Relaxed structures from a DFT study of SiH4 adsorbed on Si-terminated C54-TiSi2(111) precovered with 17.6 Ti per nm²

They can include metastable forms and reference structures, such as a clean host or a free molecule. Learned potentials proposed many of the starting structures, and made any amorphous part.

A slab (H4Si49Ti48, net moment 4 μB), relaxed in rev-vdW-DF2 with the first 30 atoms held:
101
Lattice="11.8869 0 0 -3.2621 11.4608 0 0 0 27.5" pbc="T T F"
Si 0.07 2.651 6
Si 6.014 2.651 6
Si 2.945 6.471 6
Si 8.889 6.471 6
Si -0.123 10.292 6
Si 5.82 10.292 6
Si 3.042 1.896 6.934
Si 8.986 1.896 6.934
Si -0.026 5.716 6.934
Si 5.917 5.716 6.934
Si 2.849 9.536 6.934
Si 8.792 9.536 6.934
Ti 5.072 0.384 7.256
Ti 11.016 0.384 7.256
Ti 2.004 4.204 7.256
Ti 7.947 4.204 7.256
Ti -1.065 8.024 7.256
Ti 4.879 8.024 7.256
Ti -0.968 3.448 8.19
Ti 4.975 3.448 8.19
Ti 1.907 7.269 8.19
Ti 7.85 7.269 8.19
Ti -1.162 11.089 8.19
Ti 4.782 11.089 8.19
Si 1.062 1.936 8.512
Si 7.005 1.936 8.512
Si 3.937 5.757 8.512
Si 9.88 5.757 8.512
Si 0.868 9.577 8.512
Si 6.812 9.577 8.512
Si 4.023 1.174 9.432
Si 9.965 1.173 9.432
Si 0.953 4.994 9.432
Si 6.898 4.994 9.432
Si -2.114 8.813 9.432
Si 3.829 8.812 9.432
Si 2.956 3.419 9.718
Si 8.898 3.419 9.718
Si -0.114 7.239 9.719
Si 5.831 7.239 9.718
Si 2.761 11.057 9.715
Si 8.704 11.058 9.718
Si -0.08 2.702 10.724
Si 5.868 2.703 10.724
Si 2.799 6.522 10.732
Si 8.743 6.523 10.728
Si -0.27 10.346 10.73
Si 5.674 10.341 10.726
Ti 1.966 1.211 11.008
Ti 7.913 1.207 11.009
Ti -1.099 5.03 11.013
Ti 4.846 5.03 11.013
Ti 1.776 8.85 11.01
Ti 7.722 8.851 11.012
Ti 4.939 0.367 11.852
Ti 10.874 0.363 11.854
Ti 1.864 4.183 11.856
Ti 7.808 4.186 11.857
Ti -1.203 8.007 11.859
Ti 4.743 8.003 11.858
Si 4.015 2.717 12.349
Si 3.816 10.348 12.348
Si 9.952 2.714 12.351
Si 0.935 6.528 12.355
Si 6.886 6.534 12.356
Si -2.13 10.358 12.354
Si 0.653 2.085 13.282
Si 6.603 2.087 13.288
Si 3.539 5.897 13.291
Si 9.484 5.907 13.291
Si 0.474 9.724 13.29
Si 6.416 9.726 13.291
Ti 2.801 0.669 13.598
Ti 8.73 0.669 13.618
Ti -0.276 4.485 13.634
Ti 5.668 4.489 13.631
Ti 2.601 8.303 13.618
Ti 8.545 8.315 13.629
Ti 2.58 3.564 14.326
Ti 8.53 3.581 14.327
Ti -0.478 7.405 14.332
Ti 5.466 7.4 14.332
Ti 2.4 11.215 14.319
Ti 8.337 11.23 14.338
Ti 4.63 2.189 14.959
Ti 10.566 2.206 14.961
Ti 1.574 6.021 14.963
Ti 7.517 6.027 14.964
Ti 4.451 9.843 14.96
Ti -1.485 9.873 14.964
Ti 1.415 1.434 15.719
Ti 7.396 1.407 15.697
Ti 4.334 5.214 15.703
Ti 10.274 5.232 15.704
Ti 1.286 9.029 15.698
Ti 7.217 9.047 15.704
H 2.552 0.6 17.329
H 0.622 1.973 17.661
Si 1.697 1.214 18.442
H 1.077 0.146 19.271
H 2.496 2.149 19.281

A slab (H4Si49Ti48, net moment 3.2 μB), relaxed in rev-vdW-DF2 with the first 30 atoms held:
101
Lattice="11.8869 0 0 -3.2621 11.4608 0 0 0 27.5" pbc="T T F"
Si 0.07 2.651 6
Si 6.014 2.651 6
Si 2.945 6.471 6
Si 8.889 6.471 6
Si -0.123 10.292 6
Si 5.82 10.292 6
Si 3.042 1.896 6.934
Si 8.986 1.896 6.934
Si -0.026 5.716 6.934
Si 5.917 5.716 6.934
Si 2.849 9.536 6.934
Si 8.792 9.536 6.934
Ti 5.072 0.384 7.256
Ti 11.016 0.384 7.256
Ti 2.004 4.204 7.256
Ti 7.947 4.204 7.256
Ti -1.065 8.024 7.256
Ti 4.879 8.024 7.256
Ti -0.968 3.448 8.19
Ti 4.975 3.448 8.19
Ti 1.907 7.269 8.19
Ti 7.85 7.269 8.19
Ti -1.162 11.089 8.19
Ti 4.782 11.089 8.19
Si 1.062 1.936 8.512
Si 7.005 1.936 8.512
Si 3.937 5.757 8.512
Si 9.88 5.757 8.512
Si 0.868 9.577 8.512
Si 6.812 9.577 8.512
Si 4.019 1.178 9.43
Si 9.97 1.177 9.434
Si 0.952 4.992 9.436
Si 6.897 4.994 9.434
Si -2.118 8.809 9.429
Si 3.831 8.81 9.431
Si 2.954 3.422 9.724
Si 8.899 3.422 9.723
Si -0.115 7.237 9.715
Si 5.831 7.242 9.725
Si 8.701 11.05 9.704
Si 2.758 11.058 9.704
Si -0.079 2.712 10.735
Si 5.865 2.708 10.731
Si 2.805 6.525 10.749
Si 8.726 6.508 10.721
Si -0.271 10.341 10.715
Si 5.69 10.356 10.731
Ti 1.955 1.203 11.008
Ti 7.906 1.218 10.993
Ti -1.105 5.033 11.019
Ti 4.846 5.029 11.019
Ti 1.768 8.847 10.986
Ti 7.727 8.843 11.033
Ti 4.937 0.376 11.842
Ti 10.905 0.388 11.833
Ti 1.869 4.182 11.868
Ti 7.809 4.184 11.87
Ti -1.217 7.979 11.857
Ti 4.752 8.009 11.872
Si 4.011 2.716 12.347
Si 0.914 6.512 12.339
Si -2.122 10.303 12.316
Si 3.795 10.347 12.304
Si 9.952 2.721 12.372
Si 6.904 6.55 12.393
Si 6.622 2.056 13.326
Si 3.567 5.918 13.302
Si 9.447 5.931 13.313
Si 0.444 9.708 13.252
Si 6.433 9.76 13.272
Si 0.705 2.145 13.36
Ti 2.808 0.67 13.588
Ti 8.752 0.655 13.555
Ti -0.305 4.505 13.633
Ti 5.683 4.491 13.626
Ti 2.54 8.268 13.551
Ti 8.524 8.343 13.746
Ti 2.659 3.607 14.343
Ti -0.502 7.392 14.325
Ti 2.357 11.19 14.286
Ti 8.474 11.258 14.28
Ti 8.516 3.581 14.361
Ti 5.488 7.43 14.371
Ti 4.355 9.813 14.878
Ti 4.684 2.186 14.964
Ti 10.575 2.158 15.023
Ti 1.571 6.034 14.951
Ti 7.514 6.038 15.004
Ti -1.461 9.867 14.985
Ti 7.59 1.046 15.743
Ti 4.362 5.241 15.708
Ti 10.272 5.219 15.71
Ti 1.262 9.042 15.667
Ti 1.648 1.36 15.769
Ti 6.849 9.612 15.795
H 5.195 10.655 16.404
Si 11.362 0.329 16.664
H 10.309 1.567 16.906
H 0.69 0.841 17.546
H 7.438 10.738 17.611

A slab (H4Si49Ti48, net moment 4 μB), relaxed in rev-vdW-DF2 with the first 30 atoms held:
101
Lattice="11.8869 0 0 -3.2621 11.4608 0 0 0 27.5" pbc="T T F"
Si 0.07 2.651 6
Si 6.014 2.651 6
Si 2.945 6.471 6
Si 8.889 6.471 6
Si -0.123 10.292 6
Si 5.82 10.292 6
Si 3.042 1.896 6.934
Si 8.986 1.896 6.934
Si -0.026 5.716 6.934
Si 5.917 5.716 6.934
Si 2.849 9.536 6.934
Si 8.792 9.536 6.934
Ti 5.072 0.384 7.256
Ti 11.016 0.384 7.256
Ti 2.004 4.204 7.256
Ti 7.947 4.204 7.256
Ti -1.065 8.024 7.256
Ti 4.879 8.024 7.256
Ti -0.968 3.448 8.19
Ti 4.975 3.448 8.19
Ti 1.907 7.269 8.19
Ti 7.85 7.269 8.19
Ti -1.162 11.089 8.19
Ti 4.782 11.089 8.19
Si 1.062 1.936 8.512
Si 7.005 1.936 8.512
Si 3.937 5.757 8.512
Si 9.88 5.757 8.512
Si 0.868 9.577 8.512
Si 6.812 9.577 8.512
Si 4.023 1.174 9.432
Si 9.965 1.173 9.432
Si 0.953 4.994 9.432
Si 6.898 4.994 9.432
Si -2.114 8.814 9.432
Si 3.829 8.812 9.432
Si 2.956 3.419 9.718
Si 8.898 3.42 9.718
Si -0.114 7.24 9.719
Si 5.831 7.239 9.718
Si 2.761 11.057 9.715
Si 8.704 11.059 9.718
Si -0.08 2.703 10.724
Si 5.868 2.703 10.724
Si 2.799 6.523 10.731
Si 8.742 6.524 10.727
Si -0.27 10.346 10.73
Si 5.674 10.342 10.726
Ti 1.966 1.212 11.008
Ti 7.913 1.208 11.01
Ti -1.099 5.03 11.013
Ti 4.846 5.03 11.013
Ti 1.776 8.851 11.011
Ti 7.722 8.852 11.013
Ti 4.939 0.368 11.852
Ti 10.873 0.364 11.854
Ti 1.864 4.184 11.855
Ti 7.808 4.187 11.857
Ti -1.203 8.008 11.859
Ti 4.743 8.004 11.858
Si 4.015 2.719 12.35
Si 3.816 10.35 12.349
Si 9.952 2.715 12.351
Si 0.935 6.53 12.355
Si 6.886 6.535 12.356
Si -2.13 10.36 12.354
Si 0.653 2.087 13.281
Si 6.602 2.089 13.289
Si 3.538 5.899 13.291
Si 9.483 5.909 13.291
Si 0.474 9.726 13.291
Si 6.416 9.728 13.291
Ti 2.8 0.671 13.599
Ti 8.73 0.671 13.619
Ti -0.276 4.487 13.634
Ti 5.668 4.49 13.631
Ti 2.601 8.305 13.619
Ti 8.545 8.317 13.629
Ti 2.58 3.566 14.326
Ti 8.53 3.583 14.327
Ti -0.478 7.407 14.332
Ti 5.466 7.402 14.332
Ti 2.4 11.217 14.32
Ti 8.336 11.232 14.338
Ti 4.63 2.192 14.959
Ti 10.566 2.208 14.962
Ti 1.574 6.023 14.963
Ti 7.516 6.03 14.965
Ti 4.45 9.845 14.96
Ti -1.486 9.875 14.964
Ti 1.413 1.437 15.718
Ti 7.395 1.409 15.698
Ti 4.333 5.216 15.703
Ti 10.273 5.235 15.705
Ti 1.285 9.031 15.698
Ti 7.216 9.05 15.704
H 2.529 0.603 17.344
H 0.606 1.996 17.646
Si 1.668 1.234 18.443
H 1.03 0.178 19.274
H 2.467 2.168 19.282

A slab (H4Si49Ti48, net moment 3.1 μB), relaxed in rev-vdW-DF2 with the first 30 atoms held:
101
Lattice="11.8869 0 0 -3.2621 11.4608 0 0 0 27.5" pbc="T T F"
Si 0.07 2.651 6
Si 6.014 2.651 6
Si 2.945 6.471 6
Si 8.889 6.471 6
Si -0.123 10.292 6
Si 5.82 10.292 6
Si 3.042 1.896 6.934
Si 8.986 1.896 6.934
Si -0.026 5.716 6.934
Si 5.917 5.716 6.934
Si 2.849 9.536 6.934
Si 8.792 9.536 6.934
Ti 5.072 0.384 7.256
Ti 11.016 0.384 7.256
Ti 2.004 4.204 7.256
Ti 7.947 4.204 7.256
Ti -1.065 8.024 7.256
Ti 4.879 8.024 7.256
Ti -0.968 3.448 8.19
Ti 4.975 3.448 8.19
Ti 1.907 7.269 8.19
Ti 7.85 7.269 8.19
Ti -1.162 11.089 8.19
Ti 4.782 11.089 8.19
Si 1.062 1.936 8.512
Si 7.005 1.936 8.512
Si 3.937 5.757 8.512
Si 9.88 5.757 8.512
Si 0.868 9.577 8.512
Si 6.812 9.577 8.512
Si 4.022 1.174 9.433
Si 9.966 1.172 9.433
Si 0.955 4.992 9.435
Si 6.895 4.99 9.431
Si -2.113 8.816 9.43
Si 3.828 8.814 9.431
Si 2.956 3.423 9.725
Si 8.897 3.417 9.715
Si -0.112 7.238 9.717
Si 5.829 7.237 9.711
Si 2.759 11.059 9.717
Si 8.706 11.061 9.719
Si -0.071 2.709 10.737
Si 5.861 2.697 10.725
Si 2.797 6.522 10.727
Si 8.736 6.522 10.72
Si -0.268 10.346 10.738
Si 5.674 10.346 10.725
Ti 1.973 1.213 11.013
Ti 7.912 1.211 11.013
Ti -1.106 5.031 10.999
Ti 4.849 5.028 11.021
Ti 1.776 8.848 11.011
Ti 7.716 8.848 11.005
Ti -1.213 8.005 11.849
Ti 4.751 8.011 11.844
Ti 4.936 0.363 11.86
Ti 10.878 0.366 11.856
Ti 1.87 4.188 11.871
Ti 7.802 4.179 11.856
Si 9.94 2.704 12.343
Si 6.882 6.514 12.34
Si -2.139 10.348 12.346
Si 4.02 2.725 12.373
Si 0.939 6.55 12.361
Si 3.82 10.353 12.354
Si 0.669 2.083 13.296
Si 6.599 2.089 13.289
Si 3.553 5.893 13.274
Si 9.468 5.901 13.275
Si 0.474 9.695 13.305
Si 6.414 9.744 13.288
Ti 2.795 0.648 13.604
Ti 8.73 0.674 13.63
Ti -0.304 4.479 13.58
Ti 2.631 8.3 13.619
Ti 8.532 8.309 13.613
Ti 5.671 4.489 13.678
Ti 8.527 3.577 14.321
Ti -0.539 7.409 14.324
Ti 5.502 7.414 14.296
Ti 2.396 11.208 14.324
Ti 8.34 11.224 14.323
Ti 2.585 3.526 14.384
Ti 1.59 6.021 14.942
Ti 4.65 2.182 14.969
Ti 10.585 2.21 14.953
Ti 7.531 6.026 14.96
Ti 4.444 9.847 14.971
Ti -1.5 9.851 14.954
Ti 1.462 1.345 15.708
Ti 7.401 1.411 15.7
Ti 10.29 5.217 15.688
Ti 7.218 9.054 15.692
Ti 4.171 5.457 15.783
Ti 1.326 8.98 15.752
H 2.478 4.604 15.96
Si 2.469 7.008 17.179
H 4.044 6.764 17.317
H 2.549 8.586 17.306
H 2.062 6.662 18.593
